Relaxed structures from a DFT study of Hf in place of Al at the 180° domain wall on (21-30) in wurtzite AlN

They can include metastable forms and reference structures, such as a clean host or a free molecule. Learned potentials proposed many of the starting structures, and made any amorphous part.

The defect with the wall at one place (Al161HfN162, charge +1), relaxed in r2SCAN+rVV10:
324
Lattice="14.9181 0 0 0 8.2116 0 -0.0002 2.931 27.5021" pbc="T T T"
N 2.646 0.241 0.375
N 7.617 0.24 0.375
N 12.589 0.241 0.376
Al 4.56 0.252 0.379
Al 9.531 0.252 0.38
Al 14.504 0.252 0.379
N 0.159 1.982 0.712
Al 2.073 1.97 0.715
N 5.132 1.983 0.713
Al 7.046 1.971 0.716
N 10.102 1.983 0.715
Al 12.016 1.97 0.716
N 2.644 5.528 1.395
Al 4.563 5.53 1.401
N 7.614 5.527 1.397
Al 9.534 5.529 1.403
N 12.586 5.527 1.397
Al 14.506 5.53 1.4
N 0.173 7.277 1.707
Al 2.059 7.272 1.697
N 5.146 7.278 1.709
Al 7.032 7.272 1.7
N 10.117 7.278 1.711
Al 12.002 7.272 1.699
N 2.657 2.591 2.385
Al 4.547 2.588 2.379
N 7.629 2.59 2.388
Al 9.518 2.588 2.381
N 12.601 2.59 2.387
Al 14.491 2.588 2.376
N 0.171 4.34 2.72
Al 2.063 4.346 2.713
N 5.144 4.341 2.725
Al 7.035 4.346 2.718
N 10.115 4.341 2.728
Al 12.005 4.346 2.716
N 2.653 7.867 3.396
Al 4.55 7.869 3.399
N 7.625 7.867 3.4
Al 9.521 7.868 3.402
N 12.597 7.867 3.399
Al 14.494 7.868 3.396
N 0.167 1.413 3.732
Al 2.065 1.412 3.732
N 5.14 1.415 3.738
Al 7.037 1.412 3.737
N 10.111 1.415 3.74
Al 12.008 1.412 3.735
N 2.655 4.932 4.411
Al 4.551 4.932 4.413
N 7.626 4.931 4.418
Al 9.521 4.931 4.416
N 12.597 4.931 4.416
Al 14.494 4.931 4.404
N 0.167 6.689 4.746
Al 2.067 6.691 4.742
Al 7.039 6.692 4.748
Al 12.009 6.691 4.746
N 5.14 6.691 4.752
N 10.112 6.691 4.755
N 2.655 2.001 5.427
Al 4.553 2 5.424
N 7.626 2 5.433
Al 9.522 1.999 5.428
N 12.598 2 5.431
Al 14.496 1.998 5.416
N 0.169 3.756 5.752
Al 2.067 3.759 5.753
N 5.142 3.758 5.768
Al 7.039 3.759 5.765
N 10.111 3.758 5.773
Al 12.006 3.758 5.761
N 2.654 7.279 6.442
Al 4.553 7.279 6.439
N 7.626 7.278 6.448
Al 9.522 7.278 6.443
N 12.598 7.277 6.446
Al 14.496 7.277 6.431
N 0.168 0.823 6.771
Al 2.066 0.826 6.769
N 5.14 0.826 6.783
Al 7.037 0.826 6.779
N 10.112 0.826 6.787
Al 12.008 0.825 6.775
N 2.659 4.348 7.449
Al 14.492 4.346 7.426
Al 4.556 4.347 7.451
N 7.626 4.346 7.466
Al 9.521 4.346 7.459
N 12.595 4.345 7.46
N 0.168 6.097 7.788
Al 2.068 6.103 7.784
N 5.141 6.106 7.8
Al 7.038 6.106 7.796
N 10.11 6.105 7.805
Al 12.005 6.104 7.791
Al 14.496 1.41 8.45
N 2.654 1.415 8.471
Al 4.554 1.414 8.468
N 7.625 1.413 8.479
Al 9.52 1.412 8.473
N 12.598 1.412 8.477
N 0.171 3.175 8.773
Al 2.07 3.176 8.786
N 5.142 3.173 8.813
Al 7.039 3.171 8.811
N 10.107 3.172 8.822
Al 12.001 3.17 8.803
N 2.656 6.69 9.486
Al 4.556 6.694 9.485
N 7.624 6.692 9.499
Al 9.52 6.691 9.493
N 12.595 6.688 9.495
Al 14.493 6.681 9.466
N 0.171 8.43 9.796
Al 2.069 8.445 9.804
Al 11.998 8.449 9.815
N 5.141 8.454 9.829
Al 7.037 8.453 9.824
N 10.106 8.453 9.837
Al 14.489 3.777 10.427
N 2.667 3.774 10.485
Al 4.563 3.771 10.491
N 7.614 3.753 10.518
Al 9.512 3.758 10.508
N 12.599 3.757 10.508
Al 2.07 5.524 10.833
Al 7.035 5.517 10.844
Al 11.997 5.516 10.839
N 0.166 5.519 10.854
N 5.14 5.524 10.851
N 10.103 5.516 10.857
N 2.671 9.031 11.508
Al 4.561 9.029 11.521
N 7.617 9.046 11.529
Al 9.509 9.037 11.529
N 12.601 9.039 11.519
Al 14.486 9.006 11.461
N 0.218 2.54 11.695
Al 2.116 2.571 11.788
Al 11.994 2.577 11.848
N 5.108 2.59 11.874
Al 7.015 2.586 11.875
N 10.114 2.583 11.871
N 2.667 6.125 12.53
Al 4.555 6.122 12.54
N 12.606 6.106 12.541
Al 14.484 6.178 12.523
N 7.615 6.1 12.552
Al 9.503 6.107 12.552
Al 2.084 7.874 12.846
Al 12.004 7.855 12.846
N 0.156 7.91 12.851
N 5.126 7.864 12.864
Al 7.046 7.857 12.856
N 10.09 7.855 12.858
Al 4.521 3.196 13.541
N 7.603 3.186 13.546
Al 9.518 3.201 13.539
N 2.5 3.18 13.553
N 12.606 3.176 13.553
Hf 14.683 3.186 13.556
N 5.081 4.927 13.889
Al 7.021 4.914 13.88
N 10.104 4.928 13.88
Al 12.004 4.935 13.879
Al 2.142 4.999 13.905
N 0.205 5.107 13.919
N 2.165 8.434 14.645
N 12.113 8.434 14.634
Al 5.229 8.47 14.642
N 7.141 8.457 14.637
Al 10.188 8.455 14.641
Al 0.262 8.395 14.674
Al 12.646 1.94 15.02
Al 2.726 1.954 15.009
N 4.623 1.993 14.968
Al 7.72 1.971 14.982
N 9.64 1.986 14.972
N 14.59 1.889 15.103
N 2.206 5.53 15.693
Al 5.218 5.532 15.678
N 7.133 5.523 15.651
Al 10.193 5.523 15.67
N 12.12 5.515 15.657
Al 0.295 5.559 15.739
Al 2.776 7.282 15.997
N 4.652 7.289 15.977
Al 7.723 7.27 15.967
N 9.612 7.273 15.971
Al 12.695 7.26 15.982
N 14.583 7.269 16.019
N 7.129 2.585 16.646
Al 0.276 2.568 16.743
N 2.157 2.583 16.673
Al 5.24 2.587 16.651
Al 10.204 2.587 16.658
N 12.1 2.586 16.668
Al 2.768 4.337 17.018
N 4.651 4.338 16.998
Al 7.719 4.345 16.987
N 9.612 4.34 16.99
Al 12.696 4.344 16.997
N 14.597 4.33 16.999
Al 0.265 7.869 17.712
N 2.162 7.867 17.679
Al 5.248 7.867 17.682
N 7.14 7.862 17.664
Al 10.206 7.864 17.675
N 12.104 7.861 17.668
Al 2.761 9.618 18.035
N 4.653 9.626 18.006
Al 7.723 9.621 18.012
N 9.62 9.623 18.006
Al 12.688 9.615 18.034
N 14.586 9.615 18.059
Al 0.266 4.927 18.715
N 2.161 4.927 18.695
Al 5.244 4.929 18.698
N 7.137 4.928 18.681
Al 10.208 4.928 18.692
N 12.108 4.925 18.685
Al 2.753 6.688 19.037
N 4.65 6.689 19.021
Al 7.725 6.688 19.025
N 9.623 6.687 19.02
Al 12.691 6.686 19.033
N 14.592 6.682 19.036
Al 0.265 10.206 19.743
N 2.163 10.209 19.713
Al 5.241 10.21 19.709
N 7.137 10.208 19.698
Al 10.205 10.207 19.709
N 12.101 10.207 19.711
N 4.65 3.756 20.04
Al 7.725 3.756 20.042
N 9.621 3.756 20.038
Al 12.692 3.754 20.05
Al 2.754 3.756 20.056
N 14.591 3.753 20.051
Al 0.264 7.273 20.735
N 2.162 7.275 20.721
Al 5.24 7.275 20.722
N 7.136 7.274 20.713
Al 10.208 7.275 20.722
N 12.106 7.274 20.718
Al 2.754 9.033 21.069
N 4.65 9.034 21.054
Al 7.723 9.034 21.059
N 9.62 9.033 21.055
Al 12.693 9.032 21.069
N 14.591 9.029 21.074
Al 0.264 4.342 21.748
N 2.161 4.343 21.737
Al 5.239 4.342 21.738
N 7.136 4.342 21.729
Al 10.209 4.342 21.737
N 12.106 4.342 21.734
Al 2.752 6.101 22.079
N 4.649 6.101 22.069
Al 7.724 6.101 22.072
N 9.621 6.101 22.068
Al 12.694 6.1 22.078
N 14.592 6.099 22.077
N 7.136 9.621 22.747
Al 0.264 9.619 22.767
N 2.163 9.621 22.754
Al 5.238 9.621 22.754
Al 10.207 9.62 22.755
N 12.105 9.621 22.754
Al 2.754 3.169 23.09
N 4.649 3.169 23.084
Al 7.725 3.17 23.085
N 9.621 3.169 23.084
Al 12.696 3.169 23.089
N 14.593 3.168 23.09
Al 0.265 6.688 23.77
N 2.163 6.686 23.765
Al 5.239 6.688 23.764
N 7.136 6.686 23.76
Al 10.21 6.688 23.764
N 12.107 6.686 23.764
Al 2.755 8.443 24.104
N 4.651 8.445 24.102
Al 7.726 8.444 24.1
N 9.622 8.445 24.103
Al 12.698 8.443 24.104
N 14.594 8.443 24.11
Al 0.268 3.754 24.788
N 2.159 3.76 24.777
Al 5.242 3.754 24.784
N 7.132 3.759 24.774
Al 10.212 3.754 24.784
N 12.103 3.759 24.777
Al 2.757 5.512 25.122
N 4.647 5.51 25.113
Al 7.729 5.512 25.12
N 9.618 5.51 25.113
Al 12.7 5.512 25.122
N 14.59 5.509 25.117
Al 0.271 9.039 25.806
N 2.157 9.034 25.794
Al 5.245 9.04 25.801
N 7.131 9.034 25.791
Al 10.215 9.04 25.802
N 12.101 9.034 25.794
Al 2.742 10.783 26.1
N 4.661 10.785 26.105
Al 7.713 10.783 26.098
N 9.633 10.785 26.105
Al 12.685 10.782 26.1
N 14.605 10.784 26.107
Al 0.257 6.13 26.786
N 2.172 6.118 26.788
Al 5.231 6.13 26.785
N 7.145 6.117 26.787
Al 10.201 6.13 26.785
N 12.115 6.118 26.788
Al 2.745 7.849 27.121
Al 7.716 7.849 27.122
Al 12.687 7.848 27.122
N 4.659 7.86 27.126
N 9.63 7.86 27.127
N 14.601 7.859 27.127

The defect with the wall at one place (Al161HfN162, charge +1), relaxed in r2SCAN+rVV10:
324
Lattice="14.9181 0 0 0 8.2116 0 -0.0002 2.931 27.5021" pbc="T T T"
N 2.646 0.241 0.375
N 7.618 0.24 0.375
N 12.59 0.24 0.375
Al 4.56 0.252 0.38
Al 9.532 0.252 0.381
Al 14.504 0.252 0.379
N 0.158 1.982 0.713
Al 2.073 1.97 0.715
N 5.132 1.983 0.714
Al 7.046 1.97 0.717
N 10.103 1.983 0.715
Al 12.018 1.97 0.716
N 2.643 5.527 1.396
Al 4.562 5.529 1.403
N 7.615 5.527 1.398
Al 9.534 5.529 1.404
N 12.586 5.527 1.397
Al 14.506 5.529 1.401
N 0.172 7.277 1.708
Al 2.058 7.272 1.698
N 5.146 7.278 1.71
Al 7.031 7.272 1.7
N 10.117 7.278 1.711
Al 12.003 7.272 1.699
N 2.656 2.59 2.387
Al 4.546 2.588 2.38
N 7.628 2.59 2.389
Al 9.518 2.588 2.382
N 12.601 2.59 2.388
Al 14.491 2.588 2.378
N 0.17 4.34 2.723
Al 2.062 4.346 2.715
N 5.143 4.341 2.727
Al 7.034 4.345 2.719
N 10.115 4.341 2.729
Al 12.005 4.345 2.717
N 2.652 7.867 3.397
Al 4.548 7.868 3.4
N 7.624 7.866 3.4
Al 9.52 7.868 3.402
N 12.596 7.866 3.4
Al 14.493 7.868 3.397
N 0.166 1.413 3.735
Al 2.063 1.412 3.734
N 5.138 1.414 3.739
Al 7.036 1.412 3.738
N 10.11 1.414 3.742
Al 12.007 1.411 3.736
N 2.653 4.931 4.414
Al 4.549 4.931 4.414
N 7.625 4.93 4.419
Al 9.52 4.931 4.417
N 12.596 4.93 4.417
Al 14.493 4.931 4.408
N 0.165 6.689 4.748
Al 2.064 6.691 4.743
Al 7.037 6.691 4.748
Al 12.008 6.691 4.747
N 5.138 6.69 4.752
N 10.11 6.691 4.755
N 2.652 2 5.429
Al 4.55 1.999 5.426
N 7.624 1.999 5.434
Al 9.52 1.999 5.429
N 12.597 1.999 5.433
Al 14.494 1.998 5.419
N 0.166 3.756 5.758
Al 2.064 3.758 5.758
N 5.139 3.757 5.77
Al 7.036 3.758 5.766
N 10.109 3.757 5.774
Al 12.005 3.757 5.762
N 2.651 7.278 6.443
Al 4.549 7.278 6.439
N 7.623 7.278 6.448
Al 9.52 7.278 6.443
N 12.596 7.277 6.447
Al 14.493 7.277 6.433
N 0.165 0.823 6.776
Al 2.063 0.825 6.773
N 5.136 0.825 6.785
Al 7.034 0.825 6.78
N 10.109 0.825 6.789
Al 12.006 0.825 6.778
Al 14.491 4.346 7.433
N 2.653 4.346 7.455
Al 4.55 4.346 7.453
N 7.622 4.345 7.466
Al 9.518 4.345 7.459
N 12.594 4.344 7.463
N 0.164 6.099 7.79
Al 2.064 6.103 7.785
N 5.136 6.105 7.799
Al 7.033 6.105 7.794
N 10.108 6.104 7.804
Al 12.003 6.104 7.791
N 2.649 1.413 8.475
Al 4.548 1.413 8.469
N 7.62 1.412 8.48
Al 9.516 1.412 8.474
N 12.595 1.412 8.48
Al 14.493 1.41 8.455
N 0.166 3.173 8.785
Al 2.066 3.174 8.795
N 5.135 3.171 8.815
Al 7.031 3.171 8.81
N 10.104 3.172 8.824
Al 11.998 3.171 8.804
N 2.649 6.689 9.486
Al 4.548 6.692 9.482
N 7.62 6.691 9.494
Al 9.515 6.69 9.489
N 12.594 6.688 9.494
Al 14.491 6.684 9.467
N 0.166 8.435 9.807
Al 2.067 8.445 9.814
Al 7.03 8.45 9.825
Al 11.997 8.447 9.82
N 5.134 8.45 9.829
N 10.104 8.45 9.838
Al 14.488 3.776 10.44
N 2.658 3.77 10.496
Al 4.556 3.765 10.498
N 7.606 3.758 10.515
Al 9.502 3.76 10.507
N 12.594 3.758 10.512
N 0.162 5.521 10.85
Al 2.068 5.524 10.836
N 5.133 5.524 10.846
Al 7.026 5.521 10.839
Al 11.993 5.521 10.838
N 10.1 5.519 10.855
N 2.659 9.027 11.517
Al 4.556 9.031 11.517
N 7.606 9.036 11.528
Al 9.5 9.034 11.522
N 12.593 9.037 11.525
Al 14.486 9.009 11.471
N 0.207 2.553 11.737
Al 2.115 2.573 11.814
Al 11.961 2.572 11.827
N 5.108 2.589 11.875
Al 7.015 2.583 11.863
N 10.084 2.583 11.868
N 2.662 6.123 12.531
Al 4.555 6.11 12.536
N 7.607 6.106 12.542
Al 9.495 6.106 12.544
N 12.598 6.11 12.541
Al 14.487 6.164 12.517
N 0.172 7.902 12.874
Al 2.073 7.875 12.882
N 5.137 7.863 12.881
Al 7.023 7.862 12.885
N 10.1 7.862 12.885
Al 11.988 7.866 12.885
N 2.581 3.172 13.568
Al 4.522 3.177 13.572
N 7.607 3.169 13.561
Al 9.493 3.176 13.572
N 12.526 3.17 13.562
Hf 14.563 3.179 13.58
N 5.091 4.925 13.884
Al 7.029 4.919 13.869
N 10.069 4.929 13.878
Al 2.146 4.978 13.894
Al 11.963 4.952 13.867
N 0.205 5.075 13.903
N 2.659 8.446 14.562
Al 14.507 8.418 14.582
Al 4.578 8.466 14.56
N 7.591 8.462 14.562
Al 9.502 8.474 14.558
N 12.596 8.459 14.558
N 5.098 2.005 14.907
Al 7.028 1.987 14.898
N 10.075 1.993 14.905
Al 11.966 1.954 14.916
N 0.214 1.897 15.016
Al 2.143 1.956 14.954
N 7.141 5.513 15.646
N 12.104 5.512 15.646
N 2.204 5.524 15.68
Al 5.232 5.53 15.67
Al 10.179 5.531 15.667
Al 0.303 5.564 15.719
Al 7.704 7.247 16.001
Al 12.674 7.24 16.009
Al 2.773 7.258 16.021
N 4.677 7.267 16.002
N 9.623 7.266 15.991
N 14.592 7.255 16.027
N 2.209 2.597 16.707
Al 5.228 2.595 16.699
N 7.144 2.587 16.672
Al 10.184 2.597 16.695
N 12.114 2.586 16.669
Al 0.301 2.583 16.765
Al 2.784 4.344 17.016
N 4.66 4.348 17.002
Al 7.723 4.337 16.986
N 9.611 4.345 16.991
Al 12.7 4.333 16.98
N 14.6 4.333 16.981
Al 0.273 7.87 17.693
N 2.164 7.872 17.677
Al 5.255 7.865 17.681
N 7.14 7.864 17.673
Al 10.208 7.866 17.67
N 12.101 7.867 17.669
Al 2.775 9.619 18.038
N 4.658 9.617 18.02
Al 7.726 9.623 18.01
N 9.618 9.62 18.012
Al 12.696 9.623 18.013
N 14.591 9.615 18.041
Al 0.269 4.934 18.705
N 2.165 4.934 18.692
Al 5.251 4.936 18.703
N 7.143 4.931 18.682
Al 10.215 4.933 18.691
N 12.115 4.928 18.673
Al 2.757 6.691 19.041
N 4.653 6.692 19.027
Al 7.732 6.688 19.032
N 9.628 6.691 19.022
Al 12.696 6.688 19.03
N 14.596 6.689 19.029
Al 0.269 10.206 19.735
N 2.166 10.208 19.714
Al 5.248 10.209 19.719
N 7.142 10.208 19.702
Al 10.212 10.207 19.711
N 12.109 10.206 19.701
N 4.653 3.757 20.04
Al 7.73 3.757 20.042
N 9.628 3.757 20.035
Al 12.696 3.755 20.04
N 14.596 3.755 20.04
Al 2.756 3.758 20.051
Al 0.266 7.275 20.73
N 2.164 7.278 20.722
Al 5.243 7.277 20.726
N 7.14 7.276 20.717
Al 10.213 7.276 20.722
N 12.111 7.275 20.715
Al 2.756 9.035 21.071
N 4.653 9.035 21.06
Al 7.729 9.035 21.062
N 9.625 9.034 21.057
Al 12.696 9.034 21.063
N 14.594 9.031 21.068
Al 0.267 4.343 21.741
N 2.164 4.344 21.735
Al 5.242 4.343 21.739
N 7.139 4.343 21.729
Al 10.213 4.342 21.735
N 12.111 4.343 21.728
Al 2.755 6.102 22.079
N 4.652 6.101 22.071
Al 7.728 6.102 22.075
N 9.625 6.101 22.069
Al 12.698 6.101 22.075
N 14.596 6.1 22.073
Al 0.266 9.62 22.763
N 2.165 9.623 22.756
Al 5.241 9.622 22.759
N 7.139 9.622 22.75
Al 10.211 9.621 22.756
N 12.11 9.622 22.75
Al 2.756 3.171 23.089
N 4.652 3.171 23.085
Al 7.729 3.171 23.085
N 9.625 3.171 23.083
Al 12.699 3.17 23.085
N 14.596 3.17 23.086
Al 0.267 6.688 23.768
N 2.165 6.687 23.765
Al 5.241 6.689 23.766
N 7.138 6.686 23.762
Al 10.213 6.688 23.765
N 12.11 6.686 23.762
Al 2.757 8.444 24.105
N 4.653 8.445 24.105
Al 7.729 8.444 24.102
N 9.625 8.445 24.103
Al 12.7 8.443 24.102
N 14.596 8.444 24.107
Al 0.269 3.755 24.785
N 2.16 3.76 24.777
Al 5.243 3.755 24.785
N 7.134 3.76 24.774
Al 10.215 3.755 24.783
N 12.106 3.76 24.774
Al 2.758 5.513 25.123
N 4.648 5.511 25.115
Al 7.731 5.513 25.121
N 9.62 5.511 25.114
Al 12.702 5.512 25.121
N 14.592 5.51 25.115
Al 0.272 9.04 25.805
N 2.158 9.034 25.794
Al 5.246 9.04 25.804
N 7.132 9.034 25.793
Al 10.217 9.04 25.803
N 12.103 9.034 25.793
Al 2.742 10.783 26.1
N 4.662 10.785 26.105
Al 7.715 10.783 26.099
N 9.635 10.785 26.105
Al 12.686 10.783 26.098
N 14.606 10.785 26.105
Al 0.258 6.13 26.786
N 2.172 6.118 26.788
Al 5.231 6.13 26.786
N 7.146 6.117 26.788
Al 10.202 6.13 26.786
N 12.117 6.117 26.788
Al 2.745 7.848 27.123
Al 7.717 7.849 27.123
Al 12.688 7.848 27.122
N 4.659 7.86 27.127
N 9.631 7.86 27.128
N 14.602 7.859 27.127

The defect with the wall at one place (Al161HfN162, charge +1), relaxed in r2SCAN+rVV10:
324
Lattice="14.9181 0 0 0 8.2116 0 -0.0002 2.931 27.5021" pbc="T T T"
N 2.646 0.241 0.375
N 7.618 0.24 0.376
N 12.59 0.24 0.375
Al 4.56 0.252 0.38
Al 9.532 0.252 0.381
Al 14.504 0.252 0.379
N 0.158 1.982 0.713
Al 2.073 1.97 0.715
N 5.132 1.983 0.714
Al 7.047 1.97 0.717
N 10.103 1.983 0.715
Al 12.018 1.97 0.716
N 2.643 5.527 1.396
Al 4.563 5.529 1.403
N 7.615 5.527 1.397
Al 9.534 5.529 1.404
N 12.586 5.527 1.397
Al 14.506 5.529 1.4
N 0.172 7.277 1.708
Al 2.059 7.272 1.698
N 5.146 7.278 1.71
Al 7.031 7.272 1.7
N 10.117 7.278 1.711
Al 12.003 7.272 1.7
N 2.656 2.59 2.387
Al 4.546 2.588 2.38
N 7.629 2.589 2.389
Al 9.518 2.588 2.382
N 12.601 2.589 2.388
Al 14.491 2.587 2.378
N 0.17 4.34 2.722
Al 2.062 4.346 2.715
N 5.143 4.34 2.726
Al 7.034 4.345 2.718
N 10.115 4.341 2.729
Al 12.005 4.345 2.717
N 2.652 7.866 3.398
Al 4.548 7.868 3.4
N 7.624 7.866 3.401
Al 9.52 7.868 3.402
N 12.596 7.866 3.4
Al 14.493 7.867 3.397
N 0.166 1.412 3.735
Al 2.063 1.411 3.734
N 5.139 1.414 3.739
Al 7.036 1.411 3.738
N 10.111 1.414 3.742
Al 12.007 1.411 3.737
N 2.653 4.931 4.413
Al 4.549 4.931 4.414
N 7.625 4.93 4.418
Al 9.52 4.93 4.417
N 12.596 4.93 4.417
Al 14.493 4.93 4.407
N 0.165 6.688 4.749
Al 2.065 6.69 4.743
Al 7.037 6.691 4.748
Al 12.008 6.69 4.747
N 5.138 6.69 4.752
N 10.11 6.69 4.756
N 2.652 1.999 5.43
Al 4.55 1.999 5.426
N 7.624 1.999 5.434
Al 9.52 1.998 5.429
N 12.596 1.998 5.433
Al 14.494 1.997 5.419
N 0.166 3.755 5.757
Al 2.064 3.758 5.756
N 5.139 3.757 5.769
Al 7.036 3.758 5.765
N 10.109 3.757 5.774
Al 12.005 3.757 5.762
N 2.651 7.277 6.443
Al 4.549 7.277 6.439
N 7.623 7.277 6.448
Al 9.52 7.277 6.443
N 12.596 7.276 6.448
Al 14.494 7.276 6.434
N 0.165 0.822 6.777
Al 2.063 0.824 6.773
N 5.136 0.824 6.785
Al 7.034 0.824 6.78
N 10.109 0.825 6.79
Al 12.006 0.824 6.778
Al 14.491 4.345 7.432
N 2.653 4.346 7.454
Al 4.55 4.345 7.452
N 7.622 4.345 7.465
Al 9.518 4.345 7.458
N 12.594 4.344 7.462
N 0.164 6.097 7.791
Al 2.064 6.102 7.786
N 5.136 6.104 7.799
Al 7.034 6.104 7.795
N 10.107 6.104 7.805
Al 12.003 6.103 7.793
N 2.649 1.412 8.475
Al 4.549 1.412 8.47
N 7.62 1.411 8.481
Al 9.516 1.411 8.475
N 12.595 1.411 8.481
Al 14.493 1.408 8.456
N 0.167 3.172 8.782
Al 2.067 3.173 8.793
N 5.135 3.171 8.813
Al 7.031 3.17 8.809
N 10.104 3.171 8.822
Al 11.998 3.17 8.803
N 2.649 6.688 9.487
Al 4.548 6.692 9.483
N 7.62 6.691 9.497
Al 9.515 6.69 9.491
N 12.594 6.687 9.497
Al 14.49 6.682 9.469
N 0.166 8.432 9.808
Al 2.067 8.444 9.815
Al 7.03 8.45 9.826
N 10.103 8.45 9.84
Al 11.997 8.446 9.821
N 5.134 8.45 9.831
Al 14.487 3.774 10.436
N 2.659 3.769 10.492
Al 4.556 3.765 10.495
N 7.607 3.757 10.513
Al 9.501 3.759 10.504
N 12.595 3.756 10.51
Al 2.069 5.522 10.838
N 5.133 5.522 10.847
Al 7.028 5.52 10.844
Al 11.995 5.518 10.844
N 0.162 5.518 10.854
N 10.101 5.516 10.856
N 2.659 9.026 11.519
Al 4.558 9.029 11.522
N 7.605 9.038 11.531
Al 9.5 9.033 11.526
N 12.593 9.038 11.527
Al 14.486 9.005 11.474
N 0.209 2.549 11.729
Al 2.117 2.573 11.81
Al 11.961 2.576 11.827
N 5.109 2.591 11.871
Al 7.016 2.587 11.863
N 10.085 2.585 11.866
N 2.656 6.117 12.534
Al 4.555 6.111 12.534
N 7.606 6.1 12.546
Al 9.5 6.106 12.541
N 12.595 6.102 12.548
Al 14.488 6.165 12.519
N 0.164 7.905 12.884
Al 2.071 7.873 12.88
N 5.132 7.865 12.888
Al 7.024 7.86 12.881
N 10.096 7.864 12.888
Al 11.988 7.863 12.878
N 2.575 3.176 13.562
Al 4.524 3.173 13.566
N 7.607 3.174 13.559
Al 9.498 3.169 13.567
N 12.528 3.17 13.56
Hf 14.567 3.174 13.568
N 5.114 4.927 13.9
Al 7.014 4.927 13.904
N 10.09 4.931 13.902
Al 2.118 4.986 13.92
Al 11.961 4.96 13.914
N 0.217 5.079 13.932
N 2.665 8.433 14.584
Al 4.554 8.446 14.591
N 7.61 8.449 14.578
N 12.601 8.443 14.578
Al 14.484 8.402 14.616
Al 9.492 8.451 14.59
Al 2.144 1.963 14.945
N 5.092 1.998 14.9
Al 7.029 1.989 14.888
N 10.072 1.987 14.899
Al 11.966 1.959 14.907
N 0.203 1.9 15.006
N 2.661 5.538 15.599
Al 4.577 5.548 15.592
N 7.596 5.528 15.576
Al 9.507 5.547 15.58
N 12.594 5.529 15.576
Al 14.502 5.579 15.633
Al 2.087 7.267 15.94
N 5.131 7.281 15.926
Al 7.041 7.265 15.92
N 10.094 7.275 15.915
Al 12.002 7.26 15.921
N 0.169 7.28 15.955
N 2.202 2.592 16.7
Al 5.23 2.597 16.69
N 7.141 2.58 16.665
Al 10.183 2.599 16.685
N 12.108 2.577 16.664
Al 0.299 2.587 16.758
Al 2.768 4.327 17.037
N 4.675 4.334 17.018
Al 7.705 4.314 17.018
N 9.625 4.334 17.006
Al 12.681 4.304 17.018
N 14.607 4.317 17.009
Al 0.267 7.881 17.734
N 2.184 7.879 17.707
Al 5.236 7.874 17.714
N 7.154 7.869 17.693
Al 10.194 7.875 17.707
N 12.119 7.869 17.688
Al 2.779 9.616 18.034
N 4.657 9.623 18.017
Al 7.728 9.616 18.005
N 9.615 9.624 18.009
Al 12.699 9.614 18.008
N 14.59 9.621 18.04
Al 0.273 4.934 18.698
N 2.163 4.938 18.693
Al 5.253 4.935 18.696
N 7.139 4.934 18.688
Al 10.214 4.933 18.684
N 12.107 4.931 18.679
Al 2.763 6.693 19.037
N 4.652 6.687 19.03
Al 7.732 6.69 19.027
N 9.623 6.686 19.025
Al 12.698 6.689 19.024
N 14.592 6.684 19.031
Al 0.27 10.213 19.735
N 2.167 10.213 19.712
Al 5.25 10.215 19.718
N 7.143 10.211 19.699
Al 10.213 10.212 19.71
N 12.11 10.209 19.697
N 4.654 3.76 20.041
Al 7.731 3.757 20.046
N 9.627 3.76 20.036
Al 12.697 3.756 20.045
N 14.597 3.76 20.042
Al 2.758 3.759 20.054
Al 0.268 7.274 20.734
N 2.165 7.277 20.722
Al 5.245 7.276 20.73
N 7.141 7.275 20.717
Al 10.214 7.275 20.725
N 12.111 7.274 20.714
Al 2.756 9.036 21.068
N 4.654 9.036 21.057
Al 7.728 9.035 21.058
N 9.626 9.035 21.053
Al 12.696 9.034 21.059
N 14.595 9.032 21.064
Al 0.267 4.345 21.742
N 2.164 4.346 21.735
Al 5.242 4.344 21.74
N 7.139 4.344 21.731
Al 10.213 4.343 21.736
N 12.11 4.344 21.73
Al 2.755 6.103 22.079
N 4.652 6.102 22.072
Al 7.728 6.103 22.075
N 9.625 6.101 22.07
Al 12.698 6.102 22.075
N 14.596 6.101 22.074
N 7.139 9.622 22.748
N 12.11 9.622 22.748
Al 0.266 9.621 22.762
N 2.165 9.623 22.753
Al 5.241 9.622 22.757
Al 10.212 9.622 22.754
Al 2.756 3.171 23.089
N 4.652 3.171 23.085
Al 7.729 3.17 23.086
N 9.625 3.171 23.083
Al 12.7 3.17 23.086
N 14.596 3.17 23.086
Al 0.268 6.689 23.769
N 2.165 6.688 23.766
Al 5.242 6.689 23.767
N 7.139 6.687 23.763
Al 10.213 6.689 23.765
N 12.11 6.686 23.762
Al 2.757 8.444 24.104
N 4.653 8.446 24.103
Al 7.729 8.444 24.101
N 9.625 8.446 24.102
Al 12.7 8.444 24.101
N 14.597 8.445 24.106
Al 0.269 3.755 24.785
N 2.161 3.76 24.777
Al 5.244 3.755 24.785
N 7.134 3.76 24.775
Al 10.215 3.755 24.783
N 12.106 3.76 24.774
Al 2.758 5.513 25.123
N 4.648 5.511 25.115
Al 7.731 5.513 25.121
N 9.621 5.511 25.114
Al 12.702 5.512 25.121
N 14.593 5.51 25.115
Al 0.273 9.04 25.804
N 2.159 9.034 25.794
Al 5.247 9.04 25.803
N 7.132 9.034 25.792
Al 10.218 9.04 25.802
N 12.103 9.034 25.792
Al 2.743 10.783 26.099
N 4.662 10.785 26.105
Al 7.715 10.783 26.099
N 9.635 10.786 26.105
Al 12.686 10.783 26.099
N 14.606 10.785 26.105
Al 0.258 6.13 26.786
N 2.173 6.118 26.788
Al 5.232 6.13 26.786
N 7.146 6.118 26.788
Al 10.203 6.13 26.786
N 12.117 6.117 26.788
Al 2.745 7.849 27.122
Al 7.717 7.849 27.122
Al 12.688 7.848 27.121
N 4.659 7.86 27.127
N 9.631 7.86 27.127
N 14.602 7.859 27.126
